Relaxed crystal structures

AuCdPb (F-43m), relaxed in r2SCAN:
{"group": "F-43m", "cell": {"a": 6.714}, "sites": [["Au", "4c", 0.25, 0.25, 0.25], ["Pb", "4a", 0, 0, 0], ["Cd", "4b", 0.5, 0.5, 0.5]]}

NbAu2 (Immm), relaxed in r2SCAN:
{"group": "Immm", "cell": {"a": 2.922, "b": 8.512, "c": 4.161}, "sites": [["Nb", "2a", 0, 0, 0], ["Au", "4g", 0, 0.3349, 0]]}

Sc2Au (I4/mmm), relaxed in LDA:
{"group": "I4/mmm", "cell": {"a": 3.314, "c": 10.853}, "sites": [["Au", "2a", 0, 0, 0], ["Sc", "4e", 0, 0, 0.3489]]}

AuZnGe (F-43m), relaxed in LDA:
{"group": "F-43m", "cell": {"a": 5.991}, "sites": [["Au", "4c", 0.25, 0.25, 0.25], ["Ge", "4a", 0, 0, 0], ["Zn", "4b", 0.5, 0.5, 0.5]]}

NaAuBi (P-6m2), relaxed in LDA:
{"group": "P-6m2", "cell": {"a": 4.821, "c": 3.463}, "sites": [["Na", "1a", 0, 0, 0], ["Au", "1d", "1/3", "2/3", 0.5], ["Bi", "1f", "2/3", "1/3", 0.5]]}

BaAuPb (P-6m2), relaxed in LDA:
{"group": "P-6m2", "cell": {"a": 4.973, "c": 4.051}, "sites": [["Ba", "1a", 0, 0, 0], ["Au", "1d", "1/3", "2/3", 0.5], ["Pb", "1f", "2/3", "1/3", 0.5]]}

SrAuSi (P-6m2), relaxed in BEEF-vdW:
{"group": "P-6m2", "cell": {"a": 4.379, "c": 4.552}, "sites": [["Sr", "1a", 0, 0, 0], ["Au", "1d", "1/3", "2/3", 0.5], ["Si", "1f", "2/3", "1/3", 0.5]]}
